Relaxed structures from a DFT study of MeOH adsorbed on bare GaAs(110)

They can include metastable forms and reference structures, such as a clean host or a free molecule. Learned potentials proposed many of the starting structures, and made any amorphous part.

A slab (As30CGa30H4O), relaxed in r2SCAN+rVV10 with the first 24 atoms held:
66
Lattice="11.9803 0 0 0 11.2952 0 0 0 25" pbc="T T F"
As 1.997 1.584 5
As 5.99 1.583 5.001
As 9.984 1.584 5
As 1.997 7.231 5
As 5.99 7.231 5
As 9.984 7.231 5
Ga 0 0.397 5.671
Ga 3.993 0.396 5.671
Ga 7.987 0.396 5.671
Ga 0 6.044 5.671
Ga 3.993 6.044 5.671
Ga 7.987 6.044 5.671
Ga 1.996 2.787 7.159
Ga 5.99 2.787 7.159
Ga 9.984 2.787 7.159
As 0 4.211 7.239
As 3.993 4.21 7.239
As 7.987 4.21 7.239
Ga 1.997 8.434 7.158
Ga 5.99 8.434 7.159
Ga 9.984 8.434 7.158
As 0 9.858 7.238
As 3.994 9.858 7.238
As 7.987 9.858 7.238
Ga 3.99 0.01 9.221
Ga 7.985 0.001 9.233
Ga 11.979 0 9.235
As 1.992 1.437 9.236
As 5.991 1.437 9.233
As 9.98 1.437 9.236
Ga 0.003 5.638 9.237
Ga 3.989 5.637 9.235
Ga 7.995 5.643 9.233
As 1.996 7.075 9.231
As 5.992 7.065 9.22
As 9.989 7.079 9.233
As 0.009 4.199 11.232
As 3.991 4.192 11.228
As 7.976 4.223 11.236
As 0.004 9.861 11.232
As 3.99 9.876 11.187
As 7.983 9.862 11.23
Ga 2.003 2.754 11.338
Ga 5.993 2.774 11.318
Ga 9.98 2.798 11.31
Ga 2.007 8.443 11.291
Ga 9.983 8.446 11.295
Ga 5.973 8.45 11.255
Ga 0.022 0.397 12.811
Ga 7.994 0.41 12.797
Ga 3.955 6.031 12.776
Ga 11.966 6.039 12.785
Ga 7.992 6.065 12.797
Ga 4.024 0.224 12.972
As 5.954 7.235 13.421
As 2.027 1.55 13.482
As 5.999 1.585 13.458
As 9.997 1.584 13.461
As 1.979 7.234 13.457
As 9.983 7.251 13.467
H 4.691 9.322 14.248
O 4.125 10.086 14.486
C 4.372 10.465 15.855
H 5.402 10.801 15.982
H 3.689 11.282 16.077
H 4.159 9.616 16.502

A slab (As30CGa30H4O), relaxed in r2SCAN+rVV10 with the first 24 atoms held:
66
Lattice="11.9803 0 0 0 11.2952 0 0 0 25" pbc="T T F"
As 1.997 1.584 5
As 5.99 1.583 5.001
As 9.984 1.584 5
As 1.997 7.231 5
As 5.99 7.231 5
As 9.984 7.231 5
Ga 0 0.397 5.671
Ga 3.993 0.396 5.671
Ga 7.987 0.396 5.671
Ga 0 6.044 5.671
Ga 3.993 6.044 5.671
Ga 7.987 6.044 5.671
Ga 1.996 2.787 7.159
Ga 5.99 2.787 7.159
Ga 9.984 2.787 7.159
As 0 4.211 7.239
As 3.993 4.21 7.239
As 7.987 4.21 7.239
Ga 1.997 8.434 7.158
Ga 5.99 8.434 7.159
Ga 9.984 8.434 7.158
As 0 9.858 7.238
As 3.994 9.858 7.238
As 7.987 9.858 7.238
Ga 3.993 0.006 9.227
As 1.993 1.432 9.234
As 5.992 1.435 9.23
As 9.98 1.436 9.236
Ga 0.003 5.639 9.237
Ga 3.99 5.638 9.233
Ga 7.995 5.646 9.231
As 1.997 7.075 9.228
As 5.991 7.068 9.222
As 9.989 7.08 9.233
Ga 7.985 11.293 9.234
Ga 11.978 11.294 9.235
As 0.011 4.197 11.23
As 3.992 4.183 11.217
As 7.978 4.225 11.231
As 0.004 9.86 11.233
As 3.993 9.882 11.205
As 7.981 9.863 11.235
Ga 2.003 2.748 11.333
Ga 5.998 2.772 11.313
Ga 9.98 2.798 11.308
Ga 2.011 8.447 11.283
Ga 5.971 8.45 11.263
Ga 9.981 8.447 11.295
Ga 0.013 0.399 12.807
Ga 7.985 0.413 12.802
Ga 3.968 6.016 12.766
Ga 11.958 6.037 12.783
Ga 7.989 6.061 12.799
Ga 4.027 0.233 12.997
As 1.987 7.217 13.437
As 5.951 7.229 13.426
As 2.019 1.551 13.484
As 5.998 1.599 13.456
As 9.992 1.587 13.461
As 9.98 7.25 13.468
H 4.606 9.314 14.344
O 4.246 10.187 14.59
H 2.424 9.547 15.391
C 3.328 10.074 15.698
H 3.091 11.089 16.005
H 3.82 9.544 16.512

A slab (As30CGa30H4O), relaxed in r2SCAN+rVV10 with the first 24 atoms held:
66
Lattice="11.9803 0 0 0 11.2952 0 0 0 25" pbc="T T F"
As 1.997 1.584 5
As 5.99 1.583 5.001
As 9.984 1.584 5
As 1.997 7.231 5
As 5.99 7.231 5
As 9.984 7.231 5
Ga 0 0.397 5.671
Ga 3.993 0.396 5.671
Ga 7.987 0.396 5.671
Ga 0 6.044 5.671
Ga 3.993 6.044 5.671
Ga 7.987 6.044 5.671
Ga 1.996 2.787 7.159
Ga 5.99 2.787 7.159
Ga 9.984 2.787 7.159
As 0 4.211 7.239
As 3.993 4.21 7.239
As 7.987 4.21 7.239
Ga 1.997 8.434 7.158
Ga 5.99 8.434 7.159
Ga 9.984 8.434 7.158
As 0 9.858 7.238
As 3.994 9.858 7.238
As 7.987 9.858 7.238
Ga 3.993 0.006 9.227
As 1.993 1.433 9.235
As 5.992 1.435 9.23
As 9.98 1.436 9.236
Ga 0.003 5.639 9.237
Ga 3.99 5.638 9.233
Ga 7.995 5.646 9.231
As 1.997 7.075 9.228
As 5.992 7.068 9.222
As 9.989 7.08 9.233
Ga 7.985 11.293 9.234
Ga 11.978 11.294 9.235
As 0.012 4.197 11.23
As 3.992 4.183 11.217
As 7.979 4.225 11.231
As 0.004 9.86 11.233
As 3.994 9.882 11.204
As 7.981 9.863 11.235
Ga 2.004 2.748 11.334
Ga 5.999 2.772 11.313
Ga 9.98 2.798 11.308
Ga 2.011 8.447 11.284
Ga 5.971 8.45 11.263
Ga 9.981 8.447 11.295
Ga 0.014 0.399 12.807
Ga 7.986 0.413 12.802
Ga 3.968 6.016 12.766
Ga 11.959 6.037 12.783
Ga 7.99 6.061 12.799
Ga 4.029 0.233 12.996
As 1.987 7.217 13.437
As 5.951 7.229 13.426
As 2.02 1.55 13.484
As 5.998 1.599 13.455
As 9.993 1.587 13.461
As 9.981 7.25 13.468
H 4.614 9.313 14.339
O 4.254 10.186 14.588
H 2.431 9.55 15.39
C 3.34 10.068 15.698
H 3.11 11.082 16.016
H 3.832 9.528 16.505
